Relaxed structures: amorphous Ge20Te50Se25S5

A learned potential made each cell by melting and quenching, and DFT then relaxed it at 0 K.

A cell of the glass, with its volume free (20 Ge, 5 S, 25 Se and 50 Te atoms), relaxed in r2SCAN+rVV10:
100
Lattice="15.0809 0 0 0 15.0809 0 0 0 15.0809" pbc="T T T"
Se 12.176 10.55 0.078
S 5.221 13.038 0.333
Te 15.025 5.591 0.498
Te 2.597 4.971 0.613
Ge 4.286 14.939 1.134
Te 1.793 10.872 1.441
Te 7.176 7.69 1.621
Te 6.871 4.432 1.678
Te 7.344 10.472 1.742
Se 14.138 1.687 1.751
Ge 11.91 0.833 1.974
Se 11.913 13.523 1.955
Se 6.108 0.888 2.248
Te 3.532 8.734 2.21
Se 2.611 14.345 2.564
Te 11.718 7.132 2.847
Te 2.579 3.341 2.899
Te 14.609 10.165 2.897
Ge 5.16 2.919 3.066
Te 5.249 10.498 3.531
Te 11.616 4.097 3.898
Te 8.444 4.681 4.006
Te 9.152 7.412 4.067
Te 1.356 7.376 4.279
Te 10.659 10.394 4.269
Te 11.151 1.333 4.4
Te 14.316 3.842 4.535
Se 15.033 13.932 4.644
Te 8.399 14.54 4.799
Te 3.579 5.889 5.006
Ge 0.197 11.586 5.018
Te 4.304 14.398 5.041
Te 12.634 8.498 5.228
Se 5.699 3.243 5.374
Se 2.469 11.095 5.505
Te 7.089 12.28 5.825
Se 1.719 1.907 6.045
Ge 1.843 14.565 5.989
Te 14.724 6.098 6.097
Te 6.506 8.913 6.34
Te 9.515 11.046 6.722
Ge 4 2.275 6.811
Te 4.075 7.859 6.949
Te 13.801 10.851 7.105
Ge 9.437 14.704 7.183
Te 11.706 13.484 7.486
Se 9.525 1.951 7.625
Te 5.066 0.133 7.713
Te 9.384 5.836 7.734
Ge 2.246 11.47 7.846
Se 13.193 0.465 8.002
S 12.709 3.997 8.076
Se 1.423 13.678 8.202
Se 3.891 4.097 8.379
Te 0.665 9.514 8.593
Ge 11.655 2.099 8.679
Se 7.425 4.732 8.741
Se 4.399 11.108 8.795
Te 7.949 13.377 8.924
Te 7.521 8.767 9.051
Se 0.779 2.142 9.576
Te 6.023 6.717 9.887
Te 10.678 6.748 10.077
Ge 2.973 2.865 10.157
Ge 12.268 4.696 10.157
Se 4.399 1.09 10.891
Te 9.262 14.888 10.865
Se 11.394 2.655 11.003
Ge 3.593 10.698 11.011
S 14.151 5.409 11.133
Te 2.517 8.372 11.226
Ge 0.254 3.533 11.433
Te 9.95 10.641 11.531
Se 13.857 10.718 11.49
Se 2.093 12.491 11.486
Se 6.118 12.947 11.73
Se 2.427 4.454 11.849
Se 5.534 10.742 12.393
Ge 10.003 13.046 12.538
Te 7.94 7.08 12.646
Te 7.953 4.248 12.79
Ge 12.084 9.942 12.867
Ge 0.591 11.308 12.908
S 12.089 13.743 13.004
Ge 4.813 1.741 13.159
Te 14.69 1.798 13.188
Te 12.041 7.354 13.174
Te 5.264 4.302 13.55
Se 6.962 0.991 13.758
Te 1.811 9.223 13.938
Ge 6.684 13.738 13.894
Te 5.711 7.764 14.188
S 3.242 1.004 14.573
Se 8.848 13.085 14.643
Te 0.245 13.205 14.702
Te 11.338 4.088 14.85
Te 9.806 7.565 14.889
Ge 12.754 12.833 14.933
Te 10.408 1.52 15.051
Ge 13.836 3.313 15.071

A cell of the glass, with its volume free (20 Ge, 5 S, 25 Se and 50 Te atoms), relaxed in r2SCAN+rVV10:
100
Lattice="14.9059 0 0 0 14.9059 0 0 0 14.9059" pbc="T T T"
Ge 7.352 0.962 0.122
Ge 10.146 9.55 0.231
Te 8.905 13.792 0.24
Te 1.898 7.95 0.353
Te 7.206 5.926 0.615
Se 11.717 11.31 0.611
Te 2.761 5.361 0.919
Te 13.432 4.224 1.043
Te 5.071 0.246 1.12
Te 10.528 0.87 1.429
Se 8.479 2.459 1.625
Se 8.302 9.775 1.747
Se 14.566 9.369 2.105
Te 3.615 9.649 2.233
Se 1.54 12.999 2.357
Ge 12.658 10.671 2.719
Te 0.241 3.359 2.998
Te 6.396 6.675 3.102
Ge 1.398 10.712 3.074
Te 13.629 1.036 3.329
Te 3.927 5.289 3.367
Te 5.099 11.718 3.657
Se 9.499 6.015 3.844
S 13.053 12.632 3.771
Se 10.935 9.545 3.899
Te 2.824 1.398 3.977
Te 7.551 14.539 4.021
Ge 0.849 14.602 4.006
Te 12.084 5.845 4.446
Se 9.518 13.257 5.009
S 6.835 3.499 5.411
Se 1.078 10.465 5.402
Se 10.184 2.635 5.605
Ge 8.816 4.576 5.588
Ge 14.16 11.995 5.642
Ge 8.033 1.597 5.671
Te 8.024 9.44 5.673
Te 1.219 6.073 5.838
Te 12.389 8.739 5.838
Te 4.357 14.841 5.769
Ge 5.697 10.555 5.862
Se 0.378 13.996 6.29
Te 3.791 8.777 6.356
Te 5.184 6.44 6.728
Te 13.591 2.742 6.928
Te 1.41 3.533 6.942
Te 12.332 5.124 7.244
Se 12.64 11.084 7.165
Ge 9.34 13.83 7.329
Ge 7.388 7.653 7.402
Se 8.996 5.893 7.648
Se 5.565 12.135 7.675
Se 11.497 14.828 7.706
Se 7.647 0.525 7.804
Te 0.117 7.448 7.962
Te 3.192 0.636 8.174
Te 4.759 2.929 8.365
Se 9.476 11.96 8.766
Ge 7.229 11.252 9.134
Te 2.417 8.334 9.354
Te 0.797 11.267 9.545
Ge 10.963 1.002 9.731
Se 9.375 2.79 9.678
Te 1.242 4.822 9.666
Te 7.2 8.702 9.784
Te 6.888 5.368 10.33
Te 11.754 7.857 10.27
Te 14.716 13.764 10.32
Te 12.578 5.238 10.566
Se 12.988 1.884 10.697
Ge 4.309 2.744 10.947
Te 1.707 2.438 11.011
S 7.094 12.386 11.096
Ge 10.357 4.094 11.43
Te 5.896 0.734 11.547
Se 10.32 14.472 11.525
Te 1.342 7.074 11.696
Ge 2.188 11.435 11.739
Te 4.065 9.613 11.907
Se 11.975 11.134 11.864
S 3.486 13.279 11.95
Se 8.798 5.814 12.015
Te 13.699 9.048 11.987
Te 4.834 5.003 12.107
Ge 5.25 11.909 12.254
Ge 13.658 12.705 12.451
Ge 11.782 1.095 12.64
Se 7.363 2.183 12.993
S 9.063 10.163 13.257
Se 10.744 3.016 13.56
Te 0.108 3.383 13.711
Te 0.556 11.298 13.776
Te 5.728 7.844 14.14
Te 13.538 7.186 14.326
Te 13.123 14.538 14.307
Ge 7.222 9.974 14.542
Se 5.977 12.036 14.534
Te 1.243 1.043 14.594
Te 10.81 7.023 14.811
Te 3.736 2.372 14.885

A cell of the glass, with its volume free (20 Ge, 5 S, 25 Se and 50 Te atoms), relaxed in r2SCAN+rVV10:
100
Lattice="14.9384 0 0 0 14.9384 0 0 0 14.9384" pbc="T T T"
Se 5.213 3.392 0.486
Te 8.307 8.901 0.475
Se 5.766 11.904 0.514
Ge 13.203 10.747 0.599
Te 10.911 1.405 0.717
Te 13.455 4.692 0.723
Te 13.304 8.157 0.787
Te 2.433 6.44 0.942
Se 0.395 11.676 1.188
Te 6.996 14.425 1.286
Te 8.351 2.171 1.351
Te 14.782 1.086 1.635
Se 11.57 11.621 2.106
Te 1.269 4.776 2.789
Te 3.664 10.057 2.849
Te 3.951 14.247 2.817
Te 2.932 2.056 2.898
Se 7.896 10.775 3.341
Te 10.775 0.263 3.44
Se 10.641 7.997 3.446
Te 4.827 7.621 3.455
Ge 13.365 0.191 3.645
Se 11.259 4.157 3.71
Te 5.21 3.42 3.791
Ge 9.101 3.029 3.863
Se 7.866 5.194 3.85
Ge 12.855 11.342 4.079
Te 14.494 9.325 4.5
Ge 9.996 5.985 4.581
Ge 9.617 9.775 4.67
Se 14.26 13.166 4.659
Te 1.935 10.731 4.878
Te 7.469 12.745 4.954
Se 14.004 1.887 5.23
Te 4.31 13.629 5.488
Ge 6.055 8.157 5.801
Se 11.136 11.203 5.755
Te 8.298 1.566 5.999
Te 2.358 7.401 6.025
Te 2.087 4.652 6.112
Se 10.92 14.626 6.195
Te 2.105 0.266 6.305
Te 5.721 2.618 6.36
Se 8.348 9.102 6.668
S 4.959 9.92 6.676
Se 6.114 5.979 6.86
Ge 6.843 11.093 6.89
Ge 12.775 0.84 6.987
Te 10.239 5.841 7.146
Te 13.058 6.59 7.336
Te 0.552 8.397 7.97
Te 14.251 13.941 8.235
Se 12.339 2.622 8.507
Te 2.995 3.906 8.632
Se 3.166 12.306 8.556
Te 11.474 8.435 8.689
Ge 2.966 14.701 8.687
S 6.959 12.124 8.874
Se 8.56 3.517 9.292
Te 8.778 14.854 9.313
Se 4.953 0.813 9.393
Te 5.766 6.083 9.375
Ge 10.355 1.933 9.618
Te 10.473 12.663 9.797
Se 13.082 10.078 9.898
Te 0.681 4.639 9.959
Ge 4.968 11.805 10.028
Te 8.126 7.452 10.06
Te 1.161 0.658 10.34
Te 4.554 9.289 10.27
Te 1.464 7.242 10.356
Te 12.724 13.97 10.559
Te 3.516 1.869 11.415
Ge 8.629 3.289 11.648
Ge 6.715 8.892 11.7
S 10.673 2.363 11.829
Se 5.048 13.448 11.76
Se 7.873 10.941 12.019
Te 1.101 11.706 11.984
Te 11.385 5.915 12.064
Ge 12.734 9.475 12.212
Se 6.811 1.905 12.342
Se 10.655 8.329 12.42
S 4.37 5.183 12.558
Se 8.081 5.22 12.957
Te 14.666 4.422 13.17
Ge 6.119 3.96 13.328
Te 14.645 8.076 13.337
Se 12.315 11.507 13.443
Te 2.719 10.13 13.546
Ge 4.146 12.301 13.658
Te 1.63 2.531 13.848
Te 6.061 8.01 14.141
Ge 0.784 13.021 14.219
Te 13.87 14.881 14.236
Ge 3.316 4.468 14.44
Ge 7.888 11.265 14.369
Te 10.889 4.85 14.546
S 2.836 13.943 14.559
Te 9.288 13.401 14.741

A cell of the glass, with its volume free (20 Ge, 5 S, 25 Se and 50 Te atoms), relaxed in r2SCAN+rVV10:
100
Lattice="14.9763 0 0 0 14.9763 0 0 0 14.9763" pbc="T T T"
Se 3.284 13.26 0.013
S 10.349 5.523 0.372
Te 5.363 2.321 0.582
Se 2.048 4.202 0.562
Ge 10.577 7.858 0.553
Te 2.238 6.71 0.848
Te 12.271 10.427 0.83
Se 0.113 13.544 0.879
Te 12.655 13.073 1.453
Se 13.857 6.433 1.68
Te 1.739 9.994 1.695
S 12.257 3.027 1.935
Ge 11.872 5.23 1.952
Te 4.823 7.137 1.981
Se 7.062 14.601 1.968
Te 8.235 8.202 2.142
Te 4.513 9.909 2.108
Se 7.856 4.089 2.515
Te 13.6 9.197 3.056
Te 9.261 14.192 3.275
Te 2.409 13.305 3.447
Ge 8.74 6.025 3.56
S 14.275 1.005 3.913
Ge 13.222 3.003 3.947
Se 11.049 5.928 4.124
Te 9.95 9.7 4.073
Te 14.905 5.002 4.165
Te 3.262 0.893 4.268
Te 8.278 11.858 4.498
Ge 6.644 3.949 4.565
Te 13.823 11.564 4.624
Te 4.032 4.013 4.975
Te 2.537 8.679 5.274
Ge 0.956 1.344 5.423
Se 7.401 1.842 5.431
Se 7.511 5.941 5.593
Te 2.416 11.568 5.642
Se 5.784 13.673 5.589
Se 6.183 9.649 5.654
Te 11.393 2.795 5.803
Te 11.858 0.002 6.025
Te 11.489 11.338 6.033
Ge 5.035 11.518 6.29
Te 0.784 3.668 6.552
Te 0.125 8.502 6.672
Te 0.687 14.533 7.346
Ge 6.806 2.417 7.632
Se 9.777 14.819 7.566
Te 4.889 4.221 7.66
Te 12.024 6.126 7.74
Te 4.47 8.137 7.79
Ge 4.963 14.207 7.799
Te 12.18 8.926 8.083
Te 8.694 11.123 8.064
Te 2.896 0.679 8.487
Te 0.817 10.527 8.508
Se 4.769 11.976 8.614
Te 8.771 3.796 8.688
Te 9.356 8.541 8.771
Se 6.587 0.49 9.018
Ge 10.193 13.055 9.152
Te 2.758 6.491 9.327
Te 13.696 5.281 9.707
Te 6.527 7.888 9.762
Se 12.383 12.566 9.77
Te 6.706 5.078 10.365
Te 1.454 3.4 10.803
Te 14.91 9.304 10.781
Te 13.006 1.048 11.026
Se 8.986 13.976 10.988
Ge 9.623 2.529 11.103
Te 2.232 7.96 11.595
Te 11.461 10.825 11.649
Se 7.072 2.475 11.741
Se 4.005 11.816 11.748
Se 9.981 4.938 11.788
Ge 12.261 5.4 11.909
Se 0.721 13.625 11.882
Te 3.391 1.93 12.022
Se 7.521 10.53 12.14
Ge 14.478 2.677 12.419
Ge 9.301 12.105 12.398
Te 4.962 5.783 12.895
Se 12.437 7.586 12.889
Te 9.988 8.442 12.915
Se 6.381 14.367 13.032
Ge 2.14 12.246 13.163
Te 12.078 14.681 13.28
S 13.487 4.378 13.469
Ge 5.152 12.447 13.732
Ge 14.593 14.581 13.776
Ge 7.365 3.021 14.03
Ge 3.786 3.608 13.971
Te 1.016 10.009 14.003
S 0.354 1.673 14.218
Te 7.286 5.648 14.344
Se 9.284 1.662 14.52
Te 6.348 10.272 14.512
Se 9.476 12.741 14.702
Ge 8.002 14.598 14.759

A cell of the glass, with its volume free (20 Ge, 5 S, 25 Se and 50 Te atoms), relaxed in r2SCAN+rVV10:
100
Lattice="14.8792 0 0 0 14.8792 0 0 0 14.8792" pbc="T T T"
Se 10.103 1.945 0.035
Ge 5.275 10.199 0.027
Ge 7.914 1.014 0.232
Ge 5.574 3.643 0.652
Se 11.095 7.143 0.878
Se 4.991 12.369 1.065
Se 7.546 4.778 1.445
Ge 12.928 8.554 1.447
Te 2.176 4.149 1.459
Se 6.459 8.754 1.507
Te 14.607 12.665 2.014
Se 13.302 2.219 2.053
Te 2.389 9.512 2.118
Ge 11.036 1.72 2.196
Se 14.411 6.981 2.384
Te 4.24 2.378 2.46
Te 1.096 0.117 2.604
Te 7.06 0.825 2.703
S 12.481 10.238 2.838
Ge 4.61 8.476 3.002
Se 10.724 14.396 3.068
Ge 7.946 3.245 3.191
Se 4.357 6.127 3.373
S 10.137 3.202 3.674
Se 8.405 11.324 3.704
Te 3.148 13.751 4.02
Te 0.706 3.587 4.321
Te 8.376 7.244 4.493
Ge 13.805 7.334 4.663
Te 1.531 10.419 4.651
Te 11.764 8.988 4.807
Te 13.562 1.624 4.948
Ge 6.156 5.925 4.921
Se 5.018 9.646 5.039
Ge 7.38 9.594 4.979
S 6.949 3.804 5.111
Te 12.81 5.059 5.443
Te 10.471 0.354 5.518
Te 1.152 7.976 5.887
Ge 8.43 12.283 5.893
Se 6.962 14.158 6.063
Te 14.656 12.637 6.443
Ge 2.156 13.707 6.431
Se 10.64 12.927 6.547
Te 1.202 4.68 6.894
Te 10.97 6.5 6.985
S 7.853 10.438 7.038
Te 3.912 3.989 7.084
Se 5.272 6.174 7.118
Se 3.746 12.156 7.317
Se 14.164 1.576 7.575
Te 2.206 1.053 7.831
Ge 5.49 13.652 7.871
Te 8.673 3.378 8.342
Se 12.114 9.8 8.408
Te 11.303 2.666 8.505
Se 4.777 0.898 8.557
Te 13.779 14.051 8.672
Te 12.997 7.13 8.813
Te 8.591 7.773 9.446
Te 2.112 9.462 9.398
Te 2.363 5.603 9.758
Te 4.819 9.038 9.814
Te 13.237 4.367 9.89
Te 6.694 12.589 9.895
Te 8.761 14.433 9.91
Ge 10.559 9.32 10.12
Te 13.958 11.267 10.27
Te 7.507 2.017 10.412
Se 9.818 11.418 10.889
Te 6.194 5.077 10.981
Te 1.178 1.176 11.15
Te 3.016 11.848 11.068
Te 2.85 3.455 11.359
Te 0.808 7.375 11.411
Ge 8.368 6.264 11.576
Ge 11.926 12.199 11.674
Te 11.976 14.716 11.916
Te 12.061 8.067 11.973
Se 9.78 4.418 12.105
Ge 11.979 5.265 12.07
Te 4.716 7.509 12.134
Te 0.637 12.79 12.226
Te 4.403 14.26 12.367
Se 6.716 10.852 13.118
Se 8.113 7.667 13.505
Se 6.363 2.204 13.791
Te 0.95 1.538 13.937
Te 0.392 6.041 13.865
Ge 6.137 12.997 13.931
Ge 10.301 8.458 13.977
Te 3.13 9.13 13.957
Ge 12.272 11.531 14.007
Te 13.183 4.187 14.101
S 8.184 13.889 14.192
Se 3.886 4.939 14.511
Te 14.206 9.861 14.453
Se 10.145 10.725 14.736
Te 2.643 14.347 14.694
Te 13.022 13.942 14.802

A cell of the glass, with its volume free (20 Ge, 5 S, 25 Se and 50 Te atoms), relaxed in r2SCAN+rVV10:
100
Lattice="14.8529 0 0 0 14.8529 0 0 0 14.8529" pbc="T T T"
Se 10.28 12.67 0.125
Te 14.39 3.098 0.299
Te 3.455 4.352 0.28
Ge 5.335 10.314 0.369
Se 6.996 14.563 0.39
Te 12.621 7.331 0.686
Te 11.205 10.35 0.653
Ge 7.991 12.38 0.65
Te 0.565 7.065 0.828
Se 9.317 7.125 0.836
Te 10.607 1.301 0.958
Se 3.973 12.185 1.004
Te 10.485 4.038 1.1
Te 3.465 1.79 1.388
Ge 8.008 5.073 1.579
Te 0.564 10.614 1.624
Te 5.045 5.722 2.072
Se 6.254 9.285 2.26
Ge 7.083 0.194 2.716
Te 0.683 13.063 2.847
Se 6.712 2.542 2.964
Te 7.57 11.534 3.107
Te 13.022 1.584 3.202
Te 12.321 5.523 3.174
Te 12.345 10.438 3.262
Te 3.328 7.485 3.4
Te 12.83 13.625 3.45
Se 5.053 14.043 3.553
Se 8.937 14.12 3.74
Te 8.504 6.331 3.948
Te 2.787 2.547 3.988
Te 14.261 7.41 4.14
Te 1.582 5.823 4.742
Te 10.021 9.805 4.748
Ge 4.308 0.747 5.146
Te 10.074 2.369 5.136
Ge 7.51 2.921 5.195
S 4.184 10.501 5.263
Te 14.367 2.428 5.529
Te 6.715 5.292 5.763
Te 10.864 4.974 5.853
Se 11.567 8.334 6.327
Te 0.41 11.505 6.418
Se 6.799 12.993 6.369
Se 3.001 14.109 6.452
Ge 4.555 12.295 6.604
S 1.097 9.217 6.849
Te 6.117 1.516 6.948
Te 10.513 12.315 6.873
Te 14.185 0.18 7.148
Te 7.559 9.161 7.058
Ge 3.291 9.579 7.101
Te 2.298 3.427 7.404
Se 4.238 7.466 7.663
Ge 8.151 11.598 7.745
Te 12.565 4.027 7.924
Te 9.744 7.897 8.165
Ge 4.856 3.644 8.317
Te 10.302 14.695 8.351
Se 3.864 11.298 8.641
Te 0.647 5.85 8.818
Te 13.933 12.053 8.787
Te 1.353 1.235 9.073
Te 13.671 7.949 9.394
Ge 2.792 7.144 9.53
Se 8.863 2.522 9.586
Se 7.523 5.986 9.752
Te 11.923 5.832 9.956
Se 7.959 11.909 10.119
Te 5.625 14.656 10.185
Te 4.022 2.055 10.419
Ge 9.791 13.409 10.523
Se 2.088 9.116 10.673
S 5.875 9.037 10.799
Te 0.821 13.487 10.936
Se 3.923 5.692 11.056
Ge 7.583 1.198 11.155
Ge 8.287 4.211 11.154
Ge 5.978 6.879 11.291
Te 11.817 12.013 11.407
Se 12.57 1.374 11.785
Ge 4.043 9.646 11.956
Se 4.186 11.982 11.995
Ge 13.366 14.007 12.141
Te 10.157 8.981 12.396
Se 9.016 14.649 12.405
Se 6.76 2.993 12.517
Se 10.104 4.825 12.533
Te 12.767 7.743 12.635
Te 0.706 3.727 12.738
Te 0.818 6.55 12.969
Te 2.268 0.117 13.192
Ge 9.057 6.845 13.364
Se 6.695 6.512 13.5
Te 0.544 11.093 13.737
Ge 2.765 12.522 13.834
S 7.1 10.99 13.986
Se 3.929 8.703 14.124
Ge 12.708 1.33 14.192
S 13.496 14.072 14.376
